Relaxed surfaces of Dy2TeO6 (P321)

Miller indices refer to the conventional cell with roughly a = 9.2 Å, c = 5.2 Å. A slab's termination, or an adsorbate's site, needn't be the most stable one. Unless it was free, the lattice is the bulk crystal's, which may come from another functional.

A (11-21) slab (18 Dy, 54 O and 9 Te atoms), relaxed in r2SCAN with the first 29 atoms held:
81
Lattice="10.424 0 0 -1.336 10.338 0 0 0 25.1952" pbc="T T F"
O 1.694 7.439 10.708
O 5.698 4.12 11.079
O 6.79 6.831 11.254
O 0.558 3.441 11.543
Te 5.168 5.879 11.634
O 7.24 1.259 11.733
O -0.679 8.379 11.697
O 3.267 10.177 11.684
Dy 2.779 3.161 11.838
O 3.356 5.285 11.849
Dy 0.166 0.189 12.43
Dy 8.654 6.526 12.384
Dy 5.363 9.419 12.384
O 2.25 0.979 12.484
O 4.448 7.422 12.52
O 8.608 4.281 12.618
Dy 6.67 3.043 12.94
Dy 2.163 7.005 12.94
O 4.477 2.287 13.041
O 0.32 5.761 13.096
O 7.396 9.306 13.221
Te -0.058 3.887 13.32
O 5.904 5.248 13.29
Te 3.89 0.472 13.357
O 9.845 2.047 13.607
O 1.834 9.064 13.73
O 1.753 3.574 13.896
O 5.614 0.04 14.117
O 8.282 7.059 14.487
O 2.706 1.119 7.686
O 4.015 3.75 7.702
O 8.522 0.47 8.195
O 0.616 2.544 8.285
O 0.658 7.141 8.333
Te 2.538 2.849 8.388
O 7.086 5.539 8.396
Dy 0.254 0.296 8.529
O 3.57 8.568 8.5
Dy 6.048 3.811 8.913
Dy 2.758 6.695 8.898
Dy 6.684 7.493 9.084
O 8.743 8.43 9.077
O 6.021 1.405 9.202
O 1.904 4.454 9.23
Dy 2.848 10.309 9.397
O 8.121 2.901 9.592
Dy -0.43 4.093 9.652
O 0.573 9.668 9.655
O 4.779 6.286 9.822
Te 7.777 0.984 9.852
Te -0.034 7.855 9.914
O 3.267 2.19 9.973
O 6.001 9.48 10.261
O 9.622 6.123 10.376
O 9.68 0.804 10.498
O -1.057 9.83 14.7
O 3.15 6.417 14.872
O 7.272 2.63 14.989
Te 7.741 8.857 15.096
O 3.401 0.987 15.153
O 9.861 4.189 15.17
Dy 5.407 6.057 15.342
O 5.929 8.204 15.317
Dy 2.624 3.087 15.846
O 8.303 0.086 15.891
Dy 9.575 1.926 15.859
Dy 0.728 9.765 15.932
O 4.891 3.832 16.078
Dy 9.201 6.073 16.212
Dy 4.682 9.986 16.17
O 0.71 7.334 16.34
O 1.223 1.569 16.517
O 7.104 5.103 16.499
Te 6.628 3.201 16.618
Te 2.538 6.797 16.601
O 8.515 8.207 16.692
O 2.778 8.761 16.662
O 1.965 5.043 16.965
O 5.87 1.592 17.217
O 4.25 6.631 17.284
O 8.275 2.927 17.458

A (10-10) slab (12 Dy, 36 O and 6 Te atoms), relaxed in r2SCAN:
54
Lattice="5.19 0 0 0 9.0401 0 0 0 30.4471" pbc="T T F"
O 1.664 1.261 7.778
O 1.264 4.399 7.764
O 1.843 7.586 7.804
Dy 0.217 2.767 8.407
Te 2.532 8.989 8.788
Dy 2.416 5.694 8.87
O 3.763 1.311 9.374
O 3.737 7.695 9.538
O 3.974 4.276 9.783
O 1.46 0.174 10.307
O 0.974 3.146 10.455
O 1.063 5.933 10.582
Dy 2.667 2.026 11.279
Te 5.135 4.545 11.297
Dy 5.138 7.959 11.335
O 4.136 6.025 11.967
O 3.678 0.251 12.333
O 4.024 3.364 12.343
O 1.069 4.363 12.845
O 1.481 1.443 13.129
O 1.481 7.708 13.062
Dy 2.6 5.786 13.523
Te 2.564 0.036 13.894
Dy 0.012 2.822 14.302
O 3.673 7.629 14.517
O 3.668 1.292 14.86
O 3.757 4.52 14.991
O 1.433 0 15.456
O 1.522 5.812 15.588
O 1.517 3.109 15.93
Dy 5.178 7.342 16.145
Te 2.626 4.556 16.553
Dy 2.59 1.266 16.924
O 3.709 5.963 17.318
O 3.709 3.188 17.385
O 4.121 8.883 17.602
O 1.512 4.771 18.115
O 1.166 7.885 18.104
O 1.054 1.505 18.48
Dy 0.052 3.439 19.112
Te 0.055 0.025 19.15
Dy 2.523 6.546 19.168
O 4.127 1.413 19.866
O 4.216 7.666 19.992
O 3.73 4.695 20.14
O 1.216 8.796 20.664
O 1.453 3.175 20.909
O 1.427 5.831 21.073
Dy 2.774 1.174 21.577
Te 2.658 4.469 21.659
Dy 4.973 7.287 22.04
O 3.347 3.066 22.643
O 3.526 5.781 22.669
O 3.926 8.919 22.683

A (11-20) slab (18 Dy, 54 O and 9 Te atoms), relaxed in r2SCAN with the first 27 atoms held:
81
Lattice="5.19 0 0 0 15.658 0 0 0 28.1027" pbc="T T F"
Dy 2.595 7.829 12.19
O 4.093 0.59 12.721
O 1.097 15.068 12.721
O 3.736 5.976 12.792
O 1.454 9.682 12.792
Dy 2.595 2.191 12.915
O 1.52 4.266 12.923
O 3.67 11.392 12.923
Dy 2.595 13.467 12.915
O 1.52 6.785 13.983
O 3.67 8.873 13.983
Te 0 0 14.18
O 3.736 3.639 14.219
Te 2.623 5.219 14.18
Te 2.567 10.439 14.18
O 1.454 12.019 14.219
O 1.097 1.559 14.399
O 4.093 14.099 14.399
Dy 0 7.829 15.236
O 4.093 0.969 15.421
O 1.097 14.689 15.421
O 3.736 6.043 15.53
O 1.454 9.615 15.53
O 1.52 4.607 15.635
O 3.67 11.051 15.635
Dy 0 3.001 15.913
Dy 0 12.657 15.913
Dy 2.595 0 7.929
O 1.152 7.263 8.183
O 4.038 8.395 8.183
O 3.173 3.636 8.253
O 2.017 12.022 8.253
O 1.266 1.588 8.462
O 3.924 14.069 8.462
Dy 2.414 5.649 8.808
Dy 2.776 10.008 8.808
O 3.629 1.101 9.443
O 1.561 14.557 9.443
Te 2.385 2.617 9.627
Te 0 7.829 9.559
Te 2.805 13.041 9.627
O 1.217 4.155 9.818
O 3.973 11.503 9.818
O 4.101 6.272 9.94
O 1.089 9.386 9.94
Dy 0 0 10.632
O 1.163 6.817 10.801
O 4.027 8.841 10.801
O 3.554 3.278 11.042
O 1.636 12.38 11.042
O 1.414 1.768 11.08
O 3.776 13.89 11.08
Dy 5.115 4.793 11.473
Dy 0.075 10.865 11.473
Dy 2.595 0 16.656
O 1.077 7.245 17.245
O 4.113 8.412 17.245
O 1.195 1.578 17.373
O 3.45 3.409 17.368
Dy 2.516 5.641 17.404
Dy 2.674 10.017 17.404
O 1.74 12.249 17.368
O 3.995 14.08 17.373
O 1.056 4.068 18.232
O 4.134 11.59 18.232
O 3.439 1.083 18.635
O 1.751 14.575 18.635
Te 2.29 2.595 18.699
Te 2.9 13.063 18.699
O 4.045 6.239 18.806
Te 0 7.829 18.767
O 1.145 9.419 18.806
Dy 0 0 19.222
Dy 5.096 4.698 19.904
O 1.001 6.691 19.922
O 4.189 8.967 19.922
Dy 0.094 10.959 19.904
O 1.019 1.932 19.963
O 3.136 3.687 20.007
O 2.054 11.971 20.007
O 4.171 13.726 19.963

A (11-21) slab (18 Dy, 54 O and 9 Te atoms), relaxed in r2SCAN with the first 29 atoms held:
81
Lattice="10.424 0 0 -1.336 10.338 0 0 0 25.3447" pbc="T T F"
O 1.753 3.574 10.858
O 5.614 0.04 11.079
O 8.282 7.059 11.449
O -1.05 9.77 11.624
O 3.142 6.381 11.913
Te 7.752 8.818 12.005
O 3.24 0.981 12.067
O 7.187 2.778 12.054
O 9.824 4.198 12.103
Dy 5.363 6.101 12.208
O 5.94 8.225 12.219
Dy 9.283 2.02 12.755
Dy 2.75 3.129 12.8
Dy 0.814 9.465 12.755
O 8.368 0.023 12.89
O 4.834 3.919 12.854
O 0.769 7.22 12.989
Dy 9.254 5.983 13.311
Dy 4.747 9.945 13.311
O 7.061 5.226 13.412
O 2.904 8.701 13.466
O 0.892 1.908 13.592
Te 6.474 3.412 13.727
Te 2.526 6.826 13.69
O 8.488 8.188 13.661
O 2.005 4.987 13.977
O 5.754 1.665 14.1
O 4.337 6.514 14.266
O 8.198 2.98 14.487
O 5.452 4.043 8.004
O 6.738 6.622 8.166
O 0.208 7.694 8.516
O 0.584 3.241 8.59
O -0.81 8.735 8.6
O 3.264 5.369 8.679
Te 5.189 5.74 8.739
O 3.246 10.066 8.707
O 7.646 1.128 8.921
Dy 2.77 3.17 8.901
Dy 8.784 6.72 9.273
Dy 5.345 9.62 9.299
O 4.498 7.397 9.428
Dy -0.024 0.346 9.457
O 2.184 0.976 9.467
O 8.592 4.366 9.587
Dy 6.779 2.884 9.765
Dy 2.122 7.084 9.836
O 4.472 2.241 9.97
O 0.347 5.731 10.029
Te -0.09 3.894 10.244
O 7.392 9.217 10.178
Te 3.863 0.432 10.285
O 5.787 5.074 10.366
O 9.805 2.084 10.66
O 1.815 9.04 10.772
O 0.513 10.068 14.823
O 2.789 2.609 15.082
O 5.736 9.354 15.233
Te 1.237 1.469 15.466
O 5.898 3.915 15.492
O -0.558 5.615 15.569
O 2.05 7.058 15.569
O 9.895 0.746 15.662
Dy 8.061 8.919 15.773
Dy 1.772 4.724 16.067
Dy 5.16 6.017 16.227
Dy 4.604 2.324 16.308
O 0.416 2.997 16.302
O 7.377 6.743 16.421
Dy 8.545 2.431 16.534
Dy 1.339 9.016 16.516
O 3.304 10.239 16.657
O -0.628 8.18 16.828
O 3.757 4.494 16.929
O 2.144 0.909 17.019
Te 5.119 9.72 16.953
O 6.628 1.347 17.067
Te 8.983 6.056 17.186
O 4.571 7.971 17.372
O 8.276 4.304 17.484
O 6.842 9.619 17.638

A (10-11) slab (18 Dy, 54 O and 9 Te atoms), relaxed in r2SCAN with the first 32 atoms held:
81
Lattice="9.0401 0 0 4.5201 9.393 0 0 0 28.3542" pbc="T T F"
O 5.869 9.288 12.033
O 12.172 9.344 11.996
O 3.132 4.994 12.142
O 5.869 5.05 12.105
Dy 11.57 7.169 12.069
O 9.259 9.296 12.456
Dy 6.252 1.711 12.574
Dy 7.775 5.343 13.279
O 4.559 3.047 13.433
O 7.782 3.02 13.53
Te 4.52 4.979 13.487
O 4.323 6.893 13.541
O 7.58 7.505 13.643
O 1.455 2.736 13.718
O 10.281 7.189 13.853
Dy 5.575 8.603 14.232
Te 9.04 8.603 14.232
O 5.761 0.624 14.611
O 5.975 5.077 14.745
O 3.06 0.308 14.82
O 8.843 0.92 14.922
O 3.262 4.793 14.933
Te 9.04 2.834 14.976
O 9.079 4.766 15.03
Dy 3.255 2.47 15.184
Dy 10.772 6.102 15.889
O 9.259 7.91 16.008
O 7.652 2.818 16.322
Dy 7.05 0.644 16.394
O 1.349 2.763 16.358
O 5.869 7.918 16.431
O 12.172 7.862 16.467
O 6.019 2.245 7.807
O 3.23 2.437 7.755
Dy 2.689 4.564 7.958
O 9.679 6.177 8.023
O 3.585 6.474 8.186
Dy 11.059 7.976 8.498
O 4.7 0.195 9.031
Te 4.583 2.134 9.029
Dy 7.735 2.468 9.071
O 7.53 4.648 9.126
O 7.835 0.189 9.208
O 4.424 4.097 9.276
O 10.242 4.145 9.495
O 5.959 9.077 9.46
Te 9.012 5.664 9.749
Dy 5.485 5.915 9.769
O 7.597 6.864 10.216
O 10.247 7.085 10.325
O 6.02 2.23 10.438
O 3.314 1.937 10.521
O 4.232 7.446 10.685
Dy 7.808 9.03 10.674
Te 4.562 9.351 10.661
O 9.097 1.889 10.764
Dy 1.765 3.186 11.495
O 9.132 4.988 11.566
O 4.693 2.693 16.927
Dy 6.163 4.479 16.91
Dy 7.7 8.144 17.622
O 4.521 5.884 17.682
Te 4.524 7.827 17.825
O 7.867 5.692 17.912
O 8.782 0.36 17.967
O 10.697 5.361 17.975
O 3.046 0.9 18.096
O 5.781 0.637 18.221
Dy 1.066 2.079 18.372
Te 4.459 2.056 18.779
O 5.947 7.85 19.024
O 5.386 3.69 19.149
Te 9.269 5.465 19.174
O 2.873 3.073 19.294
O 9.03 7.406 19.345
O 12.261 7.564 19.272
O 8.904 3.662 19.402
Dy 3.47 5.185 19.443
Dy 10.539 8.779 19.951
O 4.744 1.156 20.419
O 10.494 5.63 20.588

A (02-21) slab (24 Dy, 72 O and 12 Te atoms), relaxed in r2SCAN with the first 42 atoms held:
108
Lattice="9.0401 0 0 -4.5201 13.0014 0 0 0 27.7829" pbc="T T F"
O 4.482 0.46 11.83
Dy 7.308 2.337 11.756
O 1.258 0.361 11.851
O -0.219 10.102 11.902
O 3.171 10.524 11.935
O -3.132 10.564 11.882
Te 4.52 11.908 11.948
O 7.585 0.156 12.123
Dy 1.265 11.678 12.299
Te 0 8.287 12.486
Dy 3.465 8.287 12.486
Dy 1.265 4.896 12.672
O 3.065 3.417 12.848
Te 4.52 4.666 13.024
O 3.171 6.051 13.036
O -0.039 3.113 13.142
O 5.778 3.212 13.121
O 5.908 6.01 13.089
O -0.219 6.472 13.07
Dy 2.788 1.236 13.216
O 1.46 8.808 13.618
O -1.241 8.58 13.92
O 4.717 11.845 13.862
Dy -2.53 10.359 14.048
O 4.717 8.872 14.234
O -1.241 12.138 14.176
O 1.46 11.91 14.479
Dy -1.732 6.48 14.881
O 4.301 1.244 15.027
O 1.388 1.706 15.007
O 1.258 4.505 14.976
O 4.482 4.603 14.955
O 7.691 1.666 15.061
Te 0 3.05 15.073
O -1.455 4.299 15.248
Dy 5.785 2.82 15.425
Te 0 12.431 15.611
Dy 3.465 12.431 15.611
Dy 1.265 9.04 15.798
O 3.065 7.561 15.974
Te 4.52 8.81 16.149
O 3.171 10.194 16.161
O 8.349 0.059 7.952
O 5.105 0.645 8.028
O 7.643 3.803 8.024
Dy 7.053 1.744 8.162
O 1.433 3.736 8.169
O 5.699 6.356 8.741
O 3.102 9.06 8.695
O 5.802 9.121 8.661
O 3.082 6.51 8.759
Dy 2.812 11.306 8.789
O 0.179 9.565 8.879
Te 4.527 7.792 8.961
O -0.257 6.032 9.1
Dy 1.108 7.734 9.145
Te -0.038 4.169 9.263
Dy 1.17 0.633 9.378
Dy 3.262 4.22 9.411
O -1.439 12.32 9.587
O 3.166 1.921 9.7
Te 4.541 0.57 9.837
O -0.275 2.224 9.814
Dy -1.579 10.052 9.941
O 5.924 1.924 10.078
O 4.51 11.873 10.055
O 1.312 12.122 10.075
O 1.464 4.462 10.562
O -1.191 4.334 10.849
Dy 6.599 6.123 10.775
O 4.697 7.746 10.813
O 4.679 4.749 11.105
O -1.274 7.983 11.085
O 1.464 7.782 11.322
O -3.102 10.131 16.237
O -0.247 10.644 16.245
O 5.778 7.283 16.283
Dy 2.779 5.39 16.37
O -0.113 7.237 16.414
O 1.462 12.956 16.797
O 0.213 2.994 17.001
Dy 2.029 1.599 17.236
O -1.167 12.797 17.172
O 3.52 3.284 17.265
O -4.346 12.981 17.309
O 6.262 3.136 17.558
O 1.367 8.693 17.92
O 1.466 5.81 18.125
O 4.585 8.723 18.084
Dy -1.76 10.629 18.067
O 4.416 5.366 18.38
Dy 5.928 7.042 18.448
Te 0.187 7.166 18.354
O -1.381 8.454 18.492
Te 4.824 3.554 18.693
O -1.175 5.801 18.679
Dy -0.928 3.458 18.808
Dy 5.492 0.056 18.896
Te 4.392 12.986 19.144
O 7.437 1.229 19.323
O 0.909 1.597 19.283
O 4.26 1.891 19.337
O 0.138 11.103 19.323
O 2.954 11.715 19.438
O -3.259 11.802 19.505
Dy 1.684 9.698 19.663
O 6.103 3.934 19.987
O 0.683 7.732 20.108

A (01-11) slab (18 Dy, 54 O and 9 Te atoms), relaxed in r2SCAN with the first 29 atoms held:
81
Lattice="9.0401 0 0 -4.5201 9.393 0 0 0 28.1316" pbc="T T F"
Dy 7.308 0.367 11.81
O 4.717 2.838 11.996
Dy 6.51 4.301 12.315
O 4.717 5.765 12.634
Dy -1.732 8.236 12.82
O -1.241 5.937 13.028
O 3.065 1.022 13.2
O 1.46 5.621 13.237
O -0.039 0.638 13.375
O 5.778 0.738 13.388
Dy 1.265 2.475 13.526
Te 4.52 2.142 13.78
O 3.171 3.443 14.253
O 5.908 3.387 14.29
O -0.219 3.829 14.425
Te 0 5.735 14.478
Dy 3.465 5.735 14.478
O -0.219 7.641 14.531
O 3.171 8.028 14.703
O -3.132 8.083 14.666
Te 4.52 9.329 15.176
Dy 1.265 8.995 15.43
O 1.258 1.34 15.568
O 4.482 1.44 15.581
O 1.46 5.85 15.718
O 7.585 1.056 15.756
O -1.241 5.534 15.928
Dy 7.308 3.234 16.136
O 4.717 5.706 16.322
O 4.802 0.174 7.844
O -1.11 3.166 8.358
Dy 6.362 1.567 8.51
Dy -2.149 5.167 8.73
O -1.563 7.506 8.735
O 5.246 3.337 8.816
O 1.548 2.619 8.873
O 4.672 7.084 9.085
O 1.185 7.227 9.114
Dy -3.232 8.976 9.285
Te -0.049 8.576 9.423
O 8.577 0.941 9.728
Te 0.013 2.858 9.918
O 3.128 0.502 9.987
Dy 3.488 2.869 10.065
O -0.349 4.756 10.098
O 5.777 0.452 10.246
O 3.217 5.124 10.464
O 6.025 5.447 10.58
Te 4.456 6.531 10.88
Dy 1.21 6.067 10.976
O -0.222 7.819 11.242
O 7.65 2.638 11.292
O -3.418 8.066 11.324
O 1.294 2.957 11.381
O 2.976 7.575 11.461
Dy -2.429 7.248 16.52
O 4.705 8.637 16.962
Dy 2.829 1.694 17.166
O -1.243 8.828 17.487
O -0.024 3.632 17.606
O 1.415 8.448 17.605
O 3.169 3.897 17.72
O 5.873 3.587 17.772
Dy 1.434 5.469 17.883
Te 4.627 5.061 18.136
O -3.005 6.363 18.474
O 3.335 6.41 18.64
Dy 3.302 8.682 18.651
O -0.14 6.68 18.771
O 4.32 1.189 18.892
O 1.381 1.58 19.04
Te -0.043 8.656 19.003
O 7.771 1.55 19.076
Te 0.123 2.896 19.317
Dy 5.841 2.495 19.714
O 1.196 4.29 19.882
O 5.008 4.54 19.961
Dy -1.711 6.029 20.098
O 1.483 8.923 20.093
O -1.322 3.749 20.321
O -1.307 8.215 20.344
